Relaxed point defects in YHfN2 (R-3m)

Each is one defect in a periodic cell, named by the atoms that it adds and removes. Nearby atoms may have rearranged, and its site needn't be the most stable one. Unless it was free, the lattice is the bulk crystal's, which may come from another functional.

La in place of one Y atom (Hf16LaN32Y15), relaxed in r2SCAN:
64
Lattice="6.5938 -3.8069 -5.4715 0 7.6138 -5.4715 6.5938 3.8069 5.4715" pbc="T T T"
N 6.594 1.851 -9.376
N 4.9 4.785 -9.376
N 8.288 4.785 -9.376
Hf 4.94 2.852 -8.192
Hf 8.248 2.852 -8.192
Hf 6.594 5.717 -8.192
N 6.594 3.807 -6.957
Y 4.947 -0.954 -5.471
Y 3.297 1.903 -5.471
Y 6.594 1.901 -5.466
Y 1.647 4.761 -5.471
Y 4.944 4.76 -5.466
Y 8.244 4.76 -5.466
N 3.304 0.005 -3.979
N 6.594 0.005 -3.964
N 9.884 0.005 -3.979
N 1.656 2.859 -3.979
N 4.946 2.856 -3.971
N 8.241 2.856 -3.971
N 11.532 2.859 -3.979
N 3.301 5.708 -3.964
N 6.594 5.709 -3.971
N 9.887 5.708 -3.964
N 4.946 8.557 -3.979
N 8.241 8.557 -3.979
Hf 3.297 -1.903 -2.736
Hf 4.946 0.953 -2.736
Hf 8.241 0.953 -2.736
Hf 0 3.807 -2.736
Hf 3.299 3.807 -2.736
Hf 6.594 3.807 -2.736
Hf 9.889 3.807 -2.736
Hf 4.946 6.661 -2.736
Hf 8.241 6.661 -2.736
N 4.946 -0.944 -1.492
N 8.241 -0.944 -1.492
N 3.301 1.906 -1.508
N 6.594 1.904 -1.501
N 9.887 1.906 -1.508
N 1.656 4.755 -1.492
N 4.946 4.758 -1.501
N 8.241 4.758 -1.501
N 11.532 4.755 -1.492
N 3.304 7.609 -1.492
N 6.594 7.609 -1.508
N 9.884 7.609 -1.492
La 0 0 0
Y 3.294 0 0
Y 6.594 0 0
Y 9.894 0 0
Y 1.647 2.853 0
Y 4.944 2.854 -0.006
Y 8.244 2.854 -0.006
Y 3.297 5.71 0
Y 6.594 5.712 -0.006
Y 4.947 8.568 0
N 6.594 3.807 1.486
Hf 3.297 1.903 2.736
Hf 6.594 1.897 2.72
Hf 4.94 4.762 2.72
Hf 8.248 4.762 2.72
N 4.9 2.829 3.904
N 8.288 2.829 3.904
N 6.594 5.763 3.904

La in place of one Hf atom (Hf15LaN32Y16), relaxed in r2SCAN:
64
Lattice="6.5938 -3.8069 -5.4715 0 7.6138 -5.4715 6.5938 3.8069 5.4715" pbc="T T T"
N 6.594 1.905 -9.442
N 4.947 4.758 -9.442
N 8.241 4.758 -9.442
Hf 4.951 2.859 -8.204
Hf 8.236 2.859 -8.204
Hf 6.594 5.704 -8.204
N 6.594 3.807 -6.971
Y 4.948 -0.957 -5.471
Y 3.297 1.903 -5.471
Y 6.594 1.893 -5.475
Y 1.646 4.764 -5.471
Y 4.936 4.764 -5.475
Y 8.252 4.764 -5.475
N 3.289 -0.015 -3.969
N 6.594 -0.016 -3.974
N 9.898 -0.015 -3.969
N 4.809 2.777 -4.024
N 8.378 2.777 -4.024
N 1.631 2.856 -3.969
N 11.556 2.856 -3.969
N 3.283 5.719 -3.974
N 9.905 5.719 -3.974
N 6.594 5.868 -4.024
N 4.936 8.58 -3.969
N 8.252 8.58 -3.969
Hf 3.297 -1.903 -2.736
Hf 4.93 0.926 -2.736
Hf 8.257 0.926 -2.736
Hf 0 3.807 -2.736
Hf 3.267 3.807 -2.736
La 6.594 3.807 -2.736
Hf 9.92 3.807 -2.736
Hf 4.93 6.688 -2.736
Hf 8.257 6.688 -2.736
N 4.936 -0.966 -1.502
N 8.252 -0.966 -1.502
N 3.283 1.895 -1.497
N 9.905 1.895 -1.497
N 1.631 4.758 -1.502
N 11.556 4.758 -1.502
N 3.289 7.629 -1.502
N 6.594 7.63 -1.497
N 9.898 7.629 -1.502
N 6.594 1.746 -1.447
N 4.809 4.837 -1.447
N 8.378 4.837 -1.447
Y 0 0 0
Y 3.291 0 0
Y 6.594 0 0
Y 9.897 0 0
Y 4.936 2.85 0.004
Y 8.252 2.85 0.004
Y 1.646 2.85 0
Y 3.297 5.71 0
Y 6.594 5.721 0.004
Y 4.948 8.571 0
N 6.594 3.807 1.499
Hf 3.297 1.903 2.736
Hf 6.594 1.91 2.733
Hf 4.951 4.755 2.733
Hf 8.236 4.755 2.733
N 4.947 2.856 3.97
N 8.241 2.856 3.97
N 6.594 5.709 3.97

La in place of one N atom (Hf16LaN31Y16), relaxed in r2SCAN:
64
Lattice="6.5938 -3.8069 -5.4715 0 7.6138 -5.4715 6.5938 3.8069 5.4715" pbc="T T T"
Y 6.594 3.807 -10.836
N 6.594 1.832 -9.458
N 4.884 4.794 -9.458
N 8.304 4.794 -9.458
Hf 6.594 0.042 -8.207
Hf 3.333 5.689 -8.207
Hf 9.854 5.689 -8.207
La 6.594 3.807 -7.518
Y 6.594 1.896 -5.497
Y 4.939 4.762 -5.497
Y 8.249 4.762 -5.497
N 6.594 0.153 -4.05
N 3.429 5.634 -4.05
N 9.759 5.634 -4.05
N 3.272 0.01 -3.954
N 9.915 0.01 -3.954
N 1.644 2.829 -3.954
N 11.543 2.829 -3.954
N 4.966 8.582 -3.954
N 8.221 8.582 -3.954
N 4.943 2.854 -3.94
N 8.244 2.854 -3.94
N 6.594 5.712 -3.94
Hf 6.594 -1.459 -2.727
Hf 1.641 0.947 -2.709
Hf 11.547 0.947 -2.709
Hf 4.924 0.998 -2.724
Hf 8.264 0.998 -2.724
Hf 3.326 3.765 -2.724
Hf 6.594 3.807 -2.737
Hf 9.862 3.765 -2.724
Hf 2.034 6.44 -2.727
Hf 11.154 6.44 -2.727
Hf 4.996 6.658 -2.724
Hf 8.191 6.658 -2.724
Hf 6.594 9.526 -2.709
N 4.893 -0.829 -1.481
N 8.294 -0.829 -1.481
N 3.289 1.899 -1.481
N 9.899 1.899 -1.481
N 6.594 1.95 -1.48
N 1.729 4.652 -1.481
N 4.986 4.735 -1.48
N 8.202 4.735 -1.48
N 11.459 4.652 -1.481
N 3.429 7.597 -1.481
N 6.594 7.623 -1.481
N 9.758 7.597 -1.481
Y 3.319 0 -0.005
Y 6.594 0.015 0.016
Y 9.869 0 -0.005
Y 1.659 2.874 -0.005
Y 4.947 2.856 0.024
Y 8.24 2.856 0.024
Y 11.528 2.874 -0.005
Y 3.31 5.703 0.016
Y 6.594 5.708 0.024
Y 9.878 5.703 0.016
Y 4.934 8.547 -0.005
Y 8.254 8.547 -0.005
N 6.594 3.807 1.527
N 4.967 2.867 3.996
N 8.221 2.867 3.996
N 6.594 5.686 3.996

Au in place of one Y atom (AuHf16N32Y15), relaxed in r2SCAN:
64
Lattice="6.5938 -3.8069 -5.4715 0 7.6138 -5.4715 6.5938 3.8069 5.4715" pbc="T T T"
N 6.569 1.84 -9.352
N 4.878 4.769 -9.353
N 8.292 4.788 -9.311
Hf 4.955 2.861 -8.208
Hf 8.218 2.854 -8.206
Hf 6.581 5.69 -8.206
N 6.591 3.806 -6.971
Y 4.971 -1.005 -5.467
Y 8.235 -0.96 -5.472
Y 6.587 1.895 -5.465
Y 9.893 1.91 -5.469
Y 1.616 4.807 -5.467
Y 4.935 4.757 -5.465
Y 8.251 4.764 -5.47
Y 11.568 4.815 -5.468
Y 3.288 7.612 -5.472
Y 6.601 7.613 -5.469
Y 9.954 7.611 -5.468
N 3.304 -0.003 -3.977
N 6.595 -0.03 -3.972
N 9.879 -0.003 -3.982
N 1.649 2.863 -3.977
N 4.944 2.854 -3.963
N 8.24 2.858 -3.965
N 11.531 2.869 -3.983
N 3.271 5.727 -3.972
N 6.595 5.707 -3.965
N 9.909 5.721 -3.969
N 4.937 8.557 -3.981
N 8.25 8.552 -3.983
Hf 4.939 0.944 -2.737
Hf 8.246 0.94 -2.73
Hf 3.287 3.806 -2.737
Hf 6.595 3.808 -2.734
Hf 9.902 3.806 -2.734
Hf 13.18 3.811 -2.734
Hf 4.937 6.671 -2.73
Hf 8.247 6.673 -2.734
Hf 9.89 9.509 -2.734
N 4.939 -0.948 -1.489
N 8.249 -0.942 -1.488
N 3.273 1.889 -1.498
N 6.596 1.904 -1.506
N 9.912 1.889 -1.498
N 11.532 4.741 -1.484
N 1.648 4.751 -1.49
N 4.946 4.761 -1.506
N 8.239 4.757 -1.502
N 3.308 7.615 -1.489
N 6.592 7.64 -1.498
N 9.872 7.617 -1.484
Au 0.365 0.202 -0.02
Y 8.25 2.847 -0.001
Y 4.941 2.853 -0.005
Y 6.59 5.722 -0.001
Y 9.89 5.71 -0.001
N 6.595 3.808 1.503
Hf 3.304 1.908 2.739
Hf 6.585 1.916 2.736
Hf 4.952 4.745 2.737
Hf 8.226 4.75 2.733
N 4.892 2.825 3.893
N 8.275 2.797 3.866
N 6.559 5.768 3.867

Au in place of one Hf atom (AuHf15N32Y16), relaxed in r2SCAN:
64
Lattice="6.5938 -3.8069 -5.4715 0 7.6138 -5.4715 6.5938 3.8069 5.4715" pbc="T T T"
N 6.593 1.908 -9.446
N 4.947 4.762 -9.443
N 8.242 4.763 -9.446
Hf 4.946 2.862 -8.199
Hf 8.242 2.86 -8.199
Hf 3.307 5.708 -8.196
Hf 6.592 5.713 -8.199
N 6.593 3.812 -6.957
Y 4.951 -0.946 -5.479
Y 3.304 1.916 -5.472
Y 1.65 4.762 -5.476
Y 6.591 7.608 -5.471
Y 6.592 1.933 -5.431
Y 4.967 4.751 -5.42
Y 8.219 4.751 -5.431
N 8.376 2.783 -4.095
N 3.29 -0.009 -3.975
N 6.596 0.015 -3.972
N 9.896 -0.008 -3.975
N 4.807 2.797 -4.04
N 1.626 2.856 -3.98
N 11.553 2.861 -3.975
N 3.296 5.715 -3.979
N 9.883 5.708 -3.972
N 6.579 5.866 -4.039
N 4.937 8.592 -3.98
N 8.25 8.583 -3.975
Hf 4.941 0.983 -2.753
Hf 9.875 3.811 -2.75
Hf 8.217 6.656 -2.753
Hf 8.235 0.97 -2.75
Hf 0.005 3.815 -2.739
Hf 3.337 3.817 -2.748
Hf 4.96 6.628 -2.748
Au 6.881 3.644 -2.326
N 4.935 -0.967 -1.507
N 8.25 -0.958 -1.51
N 3.306 1.914 -1.507
N 9.877 1.916 -1.509
N 1.627 4.767 -1.507
N 11.552 4.762 -1.51
N 4.785 4.856 -1.479
N 3.283 7.635 -1.506
N 6.593 7.607 -1.507
N 9.903 7.638 -1.507
N 6.549 1.686 -1.436
N 8.411 4.913 -1.436
Y 0 0.005 -0.003
Y 3.299 0.004 -0.004
Y 9.893 -0.001 -0.008
Y 1.648 2.863 -0.01
Y 4.957 2.871 -0.041
Y 8.258 2.851 0.027
Y 3.304 5.711 -0.013
Y 6.589 5.699 -0.041
Y 4.942 8.569 -0.01
N 6.596 3.81 1.478
Hf 3.296 1.901 2.733
Hf 6.586 1.909 2.727
Hf 4.951 4.76 2.722
Hf 8.238 4.769 2.727
N 4.945 2.859 3.965
N 8.242 2.86 3.969
N 6.594 5.715 3.965

Au in place of one N atom (AuHf16N31Y16), relaxed in r2SCAN:
64
Lattice="6.5938 -3.8069 -5.4715 0 7.6138 -5.4715 6.5938 3.8069 5.4715" pbc="T T T"
Y 6.594 3.807 -10.899
N 6.594 1.86 -9.478
N 4.908 4.78 -9.478
N 8.28 4.78 -9.478
Hf 6.594 0.026 -8.209
Hf 3.32 5.697 -8.209
Hf 9.868 5.697 -8.209
Au 6.594 3.807 -6.892
Y 3.32 1.917 -5.488
Y 9.867 1.917 -5.488
Y 6.594 7.587 -5.488
Y 6.594 1.751 -5.34
Y 4.814 4.835 -5.34
Y 8.374 4.835 -5.34
N 3.278 0.009 -3.973
N 6.594 0.012 -3.973
N 9.909 0.009 -3.973
N 1.647 2.835 -3.973
N 11.541 2.835 -3.973
N 3.307 5.704 -3.973
N 9.88 5.704 -3.973
N 4.962 8.577 -3.973
N 8.225 8.577 -3.973
N 4.938 2.851 -3.936
N 8.249 2.851 -3.936
N 6.594 5.719 -3.936
Hf 6.594 -1.717 -2.843
Hf 1.81 6.569 -2.843
Hf 11.377 6.569 -2.843
Hf 4.916 0.966 -2.721
Hf 8.272 0.966 -2.721
Hf 3.295 3.774 -2.721
Hf 6.594 3.807 -2.738
Hf 9.893 3.774 -2.721
Hf 4.973 6.68 -2.721
Hf 8.215 6.68 -2.721
N 4.921 -0.913 -1.515
N 8.266 -0.913 -1.515
N 3.292 1.901 -1.5
N 6.594 1.912 -1.483
N 9.895 1.901 -1.5
N 1.67 4.719 -1.515
N 11.518 4.719 -1.515
N 4.952 4.755 -1.483
N 8.235 4.755 -1.483
N 3.342 7.616 -1.515
N 6.594 7.619 -1.5
N 9.845 7.616 -1.515
Y 3.296 0.019 -0.022
Y 9.892 0.019 -0.022
Y 1.665 2.845 -0.022
Y 11.523 2.845 -0.022
Y 4.945 2.855 0.005
Y 8.243 2.855 0.005
Y 6.594 5.711 0.005
Y 4.962 8.557 -0.022
Y 8.225 8.557 -0.022
N 6.594 3.807 1.495
Hf 6.594 1.91 2.734
Hf 4.951 4.755 2.734
Hf 8.236 4.755 2.734
N 4.959 2.863 3.956
N 8.228 2.863 3.956
N 6.594 5.694 3.956

Re in place of one Y atom (Hf16N32ReY15), relaxed in r2SCAN:
64
Lattice="6.5938 -3.8069 -5.4715 0 7.6138 -5.4715 6.5938 3.8069 5.4715" pbc="T T T"
N 6.598 1.936 -9.424
N 4.975 4.746 -9.424
N 8.221 4.746 -9.424
Hf 4.965 2.866 -8.218
Hf 8.23 2.867 -8.219
Hf 6.598 5.694 -8.218
N 6.598 3.809 -6.985
Y 4.981 -1.004 -5.47
Y 3.301 1.906 -5.47
Y 6.597 1.896 -5.469
Y 1.621 4.815 -5.47
Y 4.941 4.765 -5.469
Y 8.254 4.766 -5.469
N 3.306 -0.01 -3.968
N 6.598 -0.03 -3.972
N 9.889 -0.01 -3.967
N 1.645 2.868 -3.968
N 4.95 2.858 -3.964
N 8.245 2.858 -3.965
N 11.55 2.868 -3.967
N 3.273 5.729 -3.972
N 6.598 5.711 -3.965
N 9.922 5.729 -3.972
N 4.936 8.569 -3.968
N 8.259 8.569 -3.968
Hf 3.301 -1.902 -2.734
Hf 4.944 0.946 -2.734
Hf 8.251 0.946 -2.734
Hf 0.004 3.809 -2.734
Hf 3.291 3.809 -2.734
Hf 6.598 3.809 -2.734
Hf 9.904 3.809 -2.734
Hf 4.945 6.672 -2.734
Hf 8.251 6.672 -2.734
N 4.936 -0.951 -1.501
N 8.259 -0.951 -1.501
N 3.273 1.89 -1.497
N 6.598 1.907 -1.504
N 9.922 1.89 -1.497
N 11.55 4.75 -1.501
N 1.645 4.75 -1.501
N 4.95 4.76 -1.504
N 8.245 4.76 -1.504
N 3.306 7.628 -1.501
N 6.598 7.648 -1.497
N 9.889 7.628 -1.501
Re 0.005 0.003 0.002
Y 3.238 0.002 0.002
Y 6.598 0.002 0.001
Y 9.957 0.002 0.002
Y 1.621 2.803 0.002
Y 4.941 2.853 0.001
Y 8.254 2.853 0
Y 3.301 5.712 0.002
Y 6.598 5.722 0
Y 4.981 8.622 0.002
N 6.598 3.809 1.516
Hf 3.301 1.906 2.737
Hf 6.598 1.924 2.75
Hf 4.965 4.752 2.75
Hf 8.23 4.752 2.75
N 4.976 2.872 3.956
N 8.22 2.872 3.956
N 6.597 5.683 3.956

Re in place of one Hf atom (Hf15N32ReY16), relaxed in r2SCAN:
64
Lattice="6.5938 -3.8069 -5.4715 0 7.6138 -5.4715 6.5938 3.8069 5.4715" pbc="T T T"
N 6.597 1.905 -9.437
N 4.948 4.761 -9.437
N 8.247 4.761 -9.437
Hf 4.953 2.86 -8.202
Hf 8.242 2.86 -8.202
Hf 6.598 5.708 -8.202
N 6.597 3.809 -6.944
Y 4.951 -0.952 -5.47
Y 3.301 1.906 -5.47
Y 1.651 4.763 -5.47
Y 6.598 1.929 -5.432
Y 4.97 4.749 -5.432
Y 8.225 4.749 -5.432
N 3.298 -0.002 -3.971
N 6.598 0.028 -3.96
N 9.898 -0.002 -3.971
N 4.901 2.829 -3.988
N 8.295 2.829 -3.988
N 1.648 2.857 -3.971
N 11.548 2.857 -3.971
N 3.324 5.699 -3.96
N 9.872 5.699 -3.96
N 6.598 5.769 -3.988
N 4.947 8.572 -3.971
N 8.248 8.572 -3.971
Hf 3.301 -1.901 -2.734
Hf 4.965 0.982 -2.734
Hf 8.23 0.982 -2.734
Hf 0.004 3.809 -2.734
Hf 3.333 3.809 -2.734
Re 6.598 3.808 -2.735
Hf 9.861 3.809 -2.734
Hf 4.965 6.636 -2.734
Hf 8.229 6.636 -2.734
N 4.947 -0.954 -1.498
N 8.248 -0.954 -1.497
N 6.598 1.85 -1.481
N 3.324 1.919 -1.509
N 9.872 1.919 -1.509
N 1.647 4.762 -1.498
N 4.901 4.789 -1.481
N 8.295 4.789 -1.48
N 11.548 4.762 -1.497
N 3.298 7.62 -1.497
N 6.598 7.59 -1.509
N 9.898 7.62 -1.497
Y 0.004 0.002 0.001
Y 3.298 0.002 0.001
Y 6.598 0.002 0.001
Y 9.897 0.002 0.001
Y 1.651 2.855 0.001
Y 4.97 2.869 -0.037
Y 8.225 2.87 -0.036
Y 3.301 5.712 0.001
Y 6.598 5.689 -0.036
Y 4.95 8.57 0.001
N 6.597 3.809 1.475
Hf 3.301 1.906 2.737
Hf 6.598 1.91 2.733
Hf 4.953 4.759 2.733
Hf 8.242 4.759 2.733
N 4.949 2.857 3.968
N 8.247 2.857 3.968
N 6.597 5.713 3.968

Re in place of one N atom (Hf16N31ReY16), relaxed in r2SCAN:
64
Lattice="6.5938 -3.8069 -5.4715 0 7.6138 -5.4715 6.5938 3.8069 5.4715" pbc="T T T"
N 6.594 1.871 -9.483
N 4.917 4.775 -9.483
N 8.271 4.775 -9.483
Re 6.594 3.807 -6.607
Y 3.32 1.917 -5.485
Y 9.867 1.917 -5.485
Y 6.594 7.587 -5.485
Y 6.594 1.715 -5.397
Y 4.782 4.853 -5.397
Y 8.405 4.853 -5.397
N 3.282 0.008 -3.988
N 9.905 0.008 -3.988
N 1.648 2.839 -3.988
N 11.54 2.839 -3.988
N 4.959 8.575 -3.988
N 8.228 8.575 -3.988
N 6.594 -0.019 -3.942
N 4.906 2.832 -3.917
N 8.282 2.832 -3.917
N 3.28 5.72 -3.942
N 9.907 5.72 -3.942
N 6.594 5.756 -3.917
Hf 6.594 -1.882 -2.777
Hf 6.594 3.807 -2.796
Hf 1.667 6.651 -2.777
Hf 11.52 6.651 -2.777
Hf 4.93 0.954 -2.73
Hf 8.257 0.954 -2.73
Hf 3.291 3.793 -2.73
Hf 9.896 3.793 -2.73
Hf 4.955 6.674 -2.73
Hf 8.233 6.674 -2.73
N 4.885 -0.893 -1.52
N 8.303 -0.893 -1.52
N 3.288 1.898 -1.504
N 6.594 1.903 -1.502
N 9.9 1.898 -1.504
N 1.669 4.677 -1.52
N 11.519 4.677 -1.52
N 4.945 4.759 -1.502
N 8.243 4.759 -1.502
N 3.378 7.637 -1.52
N 6.594 7.625 -1.504
N 9.81 7.637 -1.52
Y 3.285 0.022 -0.012
Y 9.902 0.022 -0.012
Y 1.662 2.834 -0.012
Y 11.526 2.834 -0.012
Y 4.946 2.856 -0.02
Y 8.242 2.856 -0.02
Y 6.594 5.71 -0.02
Y 4.97 8.565 -0.012
Y 8.217 8.565 -0.012
N 6.594 3.807 1.48
Hf 3.311 1.912 2.725
Hf 6.594 1.901 2.724
Hf 9.876 1.912 2.725
Hf 4.943 4.76 2.724
Hf 8.244 4.76 2.724
Hf 6.594 7.597 2.725
N 4.953 2.859 3.954
N 8.235 2.859 3.954
N 6.594 5.702 3.954
Y 6.594 3.807 5.453

Co in place of one Y atom (CoHf16N32Y15, net moment 2.1 μB), relaxed in r2SCAN:
64
Lattice="6.5938 -3.8069 -5.4715 0 7.6138 -5.4715 6.5938 3.8069 5.4715" pbc="T T T"
N 6.594 1.906 -9.416
N 4.947 4.757 -9.416
N 8.24 4.757 -9.416
Hf 4.969 2.869 -8.227
Hf 8.219 2.869 -8.227
Hf 6.594 5.683 -8.227
N 6.594 3.807 -6.979
Y 4.974 -1.002 -5.471
Y 3.297 1.903 -5.471
Y 6.594 1.893 -5.474
Y 1.619 4.809 -5.471
Y 4.937 4.764 -5.474
Y 8.251 4.764 -5.474
N 3.305 -0.009 -3.973
N 6.594 -0.025 -3.973
N 9.883 -0.009 -3.973
N 1.644 2.867 -3.973
N 4.946 2.855 -3.966
N 8.242 2.855 -3.966
N 11.543 2.867 -3.973
N 3.276 5.723 -3.973
N 6.594 5.71 -3.966
N 9.912 5.723 -3.973
N 4.933 8.564 -3.973
N 8.254 8.564 -3.973
Hf 3.297 -1.903 -2.736
Hf 4.937 0.938 -2.736
Hf 8.25 0.938 -2.736
Hf 0 3.807 -2.736
Hf 3.281 3.807 -2.736
Hf 6.594 3.807 -2.736
Hf 9.907 3.807 -2.736
Hf 4.937 6.676 -2.736
Hf 8.25 6.676 -2.736
N 4.933 -0.95 -1.499
N 8.254 -0.95 -1.499
N 3.276 1.891 -1.498
N 6.594 1.904 -1.505
N 9.912 1.891 -1.498
N 1.644 4.747 -1.499
N 11.543 4.747 -1.499
N 4.946 4.758 -1.505
N 8.242 4.758 -1.505
N 3.305 7.623 -1.499
N 6.594 7.638 -1.498
N 9.883 7.623 -1.499
Co 0 0 0
Y 3.239 0 0
Y 6.594 0 0
Y 9.949 0 0
Y 1.619 2.805 0
Y 4.937 2.85 0.003
Y 8.251 2.85 0.003
Y 3.297 5.71 0
Y 6.594 5.72 0.003
Y 4.974 8.616 0
N 6.594 3.807 1.507
Hf 3.297 1.903 2.736
Hf 6.594 1.93 2.755
Hf 4.969 4.745 2.755
Hf 8.219 4.745 2.755
N 4.947 2.856 3.944
N 8.24 2.856 3.944
N 6.594 5.708 3.944

Co in place of one Hf atom (CoHf15N32Y16, net moment 2.2 μB), relaxed in r2SCAN:
64
Lattice="6.5938 -3.8069 -5.4715 0 7.6138 -5.4715 6.5938 3.8069 5.4715" pbc="T T T"
N 6.597 1.905 -9.439
N 4.948 4.761 -9.439
N 8.247 4.761 -9.439
Hf 4.947 2.856 -8.192
Hf 8.249 2.856 -8.192
Hf 6.598 5.716 -8.192
N 6.597 3.809 -6.95
Y 4.946 -0.944 -5.47
Y 3.301 1.906 -5.469
Y 1.656 4.755 -5.47
Y 6.598 1.931 -5.423
Y 4.971 4.748 -5.423
Y 8.224 4.748 -5.424
N 3.293 -0.004 -3.973
N 6.598 0.016 -3.965
N 9.903 -0.004 -3.972
N 4.875 2.815 -3.999
N 8.321 2.815 -3.999
N 1.643 2.854 -3.973
N 11.552 2.854 -3.972
N 3.313 5.706 -3.965
N 9.882 5.706 -3.965
N 6.598 5.799 -3.999
N 4.948 8.578 -3.972
N 8.247 8.577 -3.972
Hf 3.301 -1.901 -2.734
Hf 1.655 0.956 -2.747
Hf 4.974 0.997 -2.735
Hf 8.221 0.996 -2.734
Hf 0.004 3.809 -2.734
Hf 3.35 3.809 -2.735
Co 6.6 3.806 -2.725
Hf 9.846 3.809 -2.735
Hf 4.973 6.622 -2.734
Hf 8.221 6.622 -2.735
N 4.948 -0.959 -1.496
N 8.247 -0.959 -1.497
N 6.598 1.82 -1.47
N 3.313 1.913 -1.504
N 9.882 1.913 -1.504
N 1.643 4.765 -1.496
N 4.875 4.804 -1.47
N 8.321 4.804 -1.47
N 11.552 4.764 -1.497
N 3.293 7.622 -1.497
N 6.598 7.602 -1.504
N 9.902 7.622 -1.497
Y 0.004 0.002 0.001
Y 3.307 0.002 0.001
Y 6.597 0.003 0.001
Y 9.888 0.002 0.001
Y 1.656 2.863 0.001
Y 4.971 2.87 -0.047
Y 8.223 2.87 -0.047
Y 3.301 5.712 0.001
Y 6.598 5.686 -0.047
Y 4.946 8.562 0.001
N 6.597 3.809 1.482
Hf 3.301 1.906 2.737
Hf 6.597 1.903 2.724
Hf 4.947 4.762 2.724
N 4.949 2.857 3.971
N 8.246 2.857 3.97
N 6.597 5.713 3.97

Co in place of one N atom (CoHf16N31Y16), relaxed in r2SCAN:
64
Lattice="6.5938 -3.8069 -5.4715 0 7.6138 -5.4715 6.5938 3.8069 5.4715" pbc="T T T"
Y 6.594 3.807 -10.924
N 6.594 1.86 -9.486
N 4.907 4.781 -9.486
N 8.28 4.781 -9.486
Hf 6.594 0.015 -8.208
Hf 3.31 5.703 -8.208
Hf 9.878 5.703 -8.208
Co 6.594 3.807 -6.856
Y 3.321 1.918 -5.485
Y 9.866 1.918 -5.485
Y 6.594 7.585 -5.485
Y 6.594 1.838 -5.42
Y 4.889 4.791 -5.42
Y 8.299 4.791 -5.42
N 3.285 0.008 -3.978
N 6.594 0.006 -3.968
N 9.902 0.008 -3.978
N 1.65 2.841 -3.978
N 11.538 2.841 -3.978
N 3.302 5.707 -3.968
N 9.885 5.707 -3.968
N 4.958 8.572 -3.978
N 8.229 8.572 -3.978
N 4.933 2.848 -3.926
N 8.254 2.848 -3.926
N 6.594 5.724 -3.926
Hf 6.594 -1.856 -2.762
Hf 1.69 6.638 -2.762
Hf 11.498 6.638 -2.762
Hf 1.653 0.954 -2.736
Hf 4.939 0.952 -2.733
Hf 8.249 0.952 -2.733
Hf 11.534 0.954 -2.736
Hf 3.293 3.801 -2.733
Hf 6.594 3.807 -2.747
Hf 9.894 3.801 -2.733
Hf 4.948 6.668 -2.733
Hf 8.239 6.668 -2.733
Hf 6.594 9.512 -2.736
N 4.908 -0.908 -1.515
N 8.28 -0.908 -1.515
N 3.29 1.899 -1.501
N 6.594 1.904 -1.489
N 9.898 1.899 -1.501
N 1.668 4.704 -1.515
N 11.52 4.704 -1.515
N 4.946 4.758 -1.489
N 8.242 4.758 -1.489
N 3.354 7.624 -1.515
N 6.594 7.622 -1.501
N 9.834 7.624 -1.515
Y 3.295 0.005 -0.006
Y 9.892 0.005 -0.006
Y 1.652 2.851 -0.006
Y 4.94 2.852 -0.005
Y 8.248 2.852 -0.005
Y 11.536 2.851 -0.006
Y 6.594 5.717 -0.005
Y 4.95 8.565 -0.006
Y 8.237 8.565 -0.006
N 6.594 3.807 1.494
N 4.955 2.861 3.96
N 8.233 2.861 3.96
N 6.594 5.699 3.96

Sr in place of one Y atom (Hf16N32SrY15), relaxed in r2SCAN:
64
Lattice="6.5938 -3.8069 -5.4715 0 7.6138 -5.4715 6.5938 3.8069 5.4715" pbc="T T T"
N 6.597 1.86 -9.384
N 4.91 4.783 -9.384
N 8.285 4.783 -9.384
Hf 4.95 2.858 -8.194
Hf 8.246 2.858 -8.194
Hf 6.598 5.712 -8.194
N 6.597 3.809 -6.962
Y 4.952 -0.953 -5.47
Y 3.301 1.906 -5.47
Y 6.598 1.902 -5.466
Y 1.65 4.765 -5.47
Y 4.946 4.763 -5.466
Y 8.249 4.762 -5.466
N 3.306 0.003 -3.977
N 6.598 -0.004 -3.967
N 9.889 0.004 -3.976
N 1.656 2.862 -3.977
N 4.95 2.858 -3.966
N 8.245 2.858 -3.966
N 11.539 2.862 -3.977
N 3.295 5.716 -3.967
N 6.598 5.712 -3.966
N 9.9 5.716 -3.966
N 4.948 8.562 -3.976
N 8.248 8.562 -3.977
Hf 3.301 -1.901 -2.734
Hf 4.947 0.951 -2.734
Hf 8.248 0.95 -2.734
Hf 0.004 3.809 -2.734
Hf 3.297 3.809 -2.734
Hf 6.598 3.809 -2.734
Hf 9.899 3.809 -2.735
Hf 4.947 6.668 -2.734
Hf 8.248 6.668 -2.735
N 4.947 -0.944 -1.492
N 8.248 -0.944 -1.492
N 3.295 1.902 -1.502
N 6.598 1.907 -1.502
N 9.9 1.903 -1.502
N 1.656 4.756 -1.492
N 4.95 4.76 -1.502
N 8.245 4.76 -1.503
N 11.539 4.756 -1.492
N 3.307 7.615 -1.492
N 6.598 7.622 -1.502
N 9.889 7.615 -1.492
Sr 0.004 0.002 0.001
Y 3.296 0.002 0.001
Y 6.597 0.002 0.001
Y 9.899 0.002 0.001
Y 1.65 2.853 0.001
Y 4.946 2.856 -0.003
Y 8.249 2.855 -0.002
Y 3.301 5.712 0.001
Y 6.597 5.716 -0.003
Y 4.951 8.572 0.001
N 6.598 3.809 1.493
Hf 3.301 1.906 2.737
Hf 6.598 1.906 2.725
Hf 4.95 4.76 2.725
Hf 8.246 4.761 2.725
N 4.91 2.835 3.915
N 8.285 2.834 3.915
N 6.597 5.758 3.915
